Relaxed structures from a DFT study of N on O's site in amorphous In-Zn oxide (In:Zn = 2:1)

They can include metastable forms and reference structures, such as a clean host or a free molecule. Learned potentials proposed many of the starting structures, and made any amorphous part.

A periodic cell (In48NO95Zn24, charge -1), relaxed in HSE06:
168
Lattice="13.0018 0 0 0 13.0018 0 0 0 13.0018" pbc="T T T"
O 4.376 11.298 0.005
O 6.818 12.927 0.043
O 3.915 4.081 0.143
O 6.794 5.324 0.051
In 8.779 4.797 0.246
O 4.608 7.455 0.323
Zn 2.689 2.688 0.743
Zn 12.615 3.88 0.719
O 7.665 2.944 0.948
O 2.214 6.228 1.064
In 5.593 3.35 1.272
Zn 5.976 6.455 1.337
Zn 0.311 6.704 1.269
O 9.74 12.136 1.32
N 4.305 1.643 1.388
In 2.911 8.259 1.454
O 11.062 3.077 1.668
Zn 10.059 10.227 1.683
O 12.109 10.517 1.688
O 0.075 0.735 1.812
In 10.81 1.059 1.78
In 7.74 12.475 1.894
O 4.714 9.538 1.96
Zn 4.513 11.45 2.112
O 9.354 5.146 2.215
O 12.809 5.151 2.18
O 0.97 8.13 2.541
O 4.972 5.052 2.551
O 7.031 7.484 2.562
O 8.771 1.166 2.715
O 2.186 3.152 2.742
In 2.868 5.187 2.735
O 10.314 8.58 2.68
O 2.908 12.271 2.658
Zn 12.611 12.148 2.877
In 8.431 3.274 2.992
O 6.002 12.367 3.051
In 3.326 1.293 3.234
Zn 0.552 2.028 3.247
O 3.553 7.35 3.236
In 12.27 9.09 3.224
In 11.198 4.519 3.282
O 6.422 3.001 3.394
In 8.947 6.968 3.394
In 5.398 8.303 3.566
O 8.505 11.259 3.655
O 11.302 0.402 3.774
Zn 6.053 1.276 4.098
O 0.262 10.827 4.09
In 9.356 0.01 4.42
In 5.923 4.808 4.421
O 7.927 5.136 4.414
O 1.55 0.784 4.493
O 9.887 3.212 4.508
O 12.653 3.276 4.507
In 1.915 7.864 4.507
In 2.224 11.656 4.474
O 2.899 9.714 4.61
O 10.581 5.999 4.69
O 2.309 5.671 4.763
O 4.382 1.571 4.979
O 8.725 8.242 5.026
In 6.53 11.476 4.985
O 12.837 8.301 5.112
O 5.599 6.853 5.188
Zn 9.286 10.038 5.207
O 7.364 0.505 5.263
O 5.863 9.44 5.274
In 0.929 4.465 5.635
O 4.486 11.823 5.722
In 11.313 2.272 5.806
O 10.951 10.871 5.94
In 9.231 4.696 6
Zn 11.453 7.138 5.992
In 12.945 10.272 6.127
O 9.868 0.857 6.25
O 5.128 4.457 6.298
In 7.172 7.83 6.258
In 4.022 9.859 6.337
O 8.03 11.032 6.345
In 4.045 6.23 6.505
O 2.814 7.921 6.529
O 1.463 11.71 6.492
Zn 4.456 0.567 6.626
In 1.391 0.829 6.589
O 1.665 2.937 6.701
O 0.035 5.943 6.811
O 10.921 3.929 7.054
O 12.371 0.98 7.244
In 7.92 1.072 7.197
O 8.013 6.03 7.156
In 10.848 12.349 7.388
O 8.061 3.188 7.453
O 10.611 7.587 7.652
O 0.282 9.14 7.801
O 5.995 0.442 7.916
In 6.429 4.689 7.947
In 1.248 7.317 7.88
O 2.982 1.014 8.008
O 2.695 5.471 8.034
O 7.723 8.713 8.077
Zn 8.029 10.788 8.201
O 5.268 6.885 8.27
O 4.654 10.133 8.29
In 2.811 3.322 8.364
O 9.002 12.576 8.374
In 12.037 5.037 8.475
O 4.933 3.426 8.858
In 8.913 6.96 8.912
O 11.546 11.108 8.909
In 11.615 8.834 9.03
Zn 5.426 11.819 9.032
Zn 12.508 1.893 9.075
O 0.367 3.63 9.242
In 6.136 8.754 9.439
In 9.03 3.562 9.514
O 2.405 8.051 9.517
In 5.758 1.709 9.618
O 10.277 5.297 9.581
O 12.747 6.79 9.622
O 7.551 5.032 9.667
In 3.695 6.414 9.656
Zn 3.297 9.768 9.678
O 10.668 2.103 9.75
O 6.944 10.852 9.833
Zn 9.452 0.591 9.902
O 7.808 1.818 9.927
In 2.616 0.59 10.103
In 0.183 11.441 10.084
O 0.477 0.551 10.152
O 2.29 11.312 10.201
O 10.173 8.068 10.336
O 4.678 0.054 10.399
O 2.761 2.761 10.396
O 7.467 7.616 10.636
O 12.896 9.413 10.71
O 4.676 9.017 10.878
O 4.828 5.491 11.002
Zn 1.075 4.005 11.087
O 2.092 5.804 11.164
Zn 6.694 5.895 11.202
In 1.097 7.659 11.158
Zn 4.338 3.611 11.267
In 11.204 6.296 11.314
O 8.899 12.853 11.536
Zn 7.46 11.52 11.628
O 5.705 2.209 11.737
Zn 11.033 2.704 11.666
O 9.182 3.353 11.77
O 12.05 4.419 11.875
In 8.892 8.519 11.963
In 7.78 1.741 12.172
O 2.505 0.297 12.27
O 0.233 11.628 12.27
In 2.39 11.17 12.358
Zn 10.369 12.084 12.476
O 11.312 0.944 12.601
Zn 3.535 5.899 12.599
O 9.573 6.611 12.578
O 12.556 7.478 12.65
O 10.323 10.039 12.592
In 4.723 0.441 12.708
In 0.429 0.744 12.689
O 7.4 9.85 12.694
O 0.991 2.801 12.797
O 1.88 9.186 12.818
In 5.383 9.357 12.825
In 12.429 9.666 12.791
